Relaxed structures: P42/mnm TaO2(100) on Fm-3m VH2(111)

2 cells of TaO2(100) on 4 of VH2(111), with [001] along [10-1]; the film is strained by +3.6% and +3.5% in the plane and −5.5% along its normal. The learned potential PET-MAD placed the film on the substrate, for up to three pairs of terminations. DFT then relaxed up to 6 Å on each side of the interface, with the rest of the substrate held and the rest of the film rigid, and the same atoms of each slab alone.

The strained slab of P42/mnm TaO2(100) alone (20 O and 10 Ta atoms), relaxed in r2SCAN+rVV10:
30
Lattice="5.9139 0 0 -2.9569 5.1216 0 0 0 25.6" pbc="T T F"
O -0.1 4.263 7.048
O 3.089 4.326 7.077
Ta 1.493 4.04 8.032
Ta -1.455 3.792 8.475
O 2.777 2.735 8.905
O 0.245 2.794 9
O 4.459 0.349 9.252
O 1.49 0.227 9.483
Ta -0.145 1.473 10.47
Ta 3.133 1.48 10.463
O 1.517 2.491 11.485
O 4.453 2.508 11.671
O 0.045 5.043 11.723
O 2.973 5.059 11.745
Ta -1.451 4.05 12.833
Ta 1.506 4.05 12.833
O 0.03 3.05 13.916
O 2.987 3.05 13.916
O 1.506 0.432 14.166
O 4.463 0.432 14.166
Ta 0.026 1.517 15.166
Ta 2.982 1.517 15.166
O -1.453 2.538 16.291
O 1.504 2.538 16.291
O 0.028 0.105 16.649
O 2.985 0.105 16.649
Ta -1.455 4.044 17.456
Ta 1.502 4.044 17.456
O 0.025 3.715 18.674
O 2.982 3.715 18.674
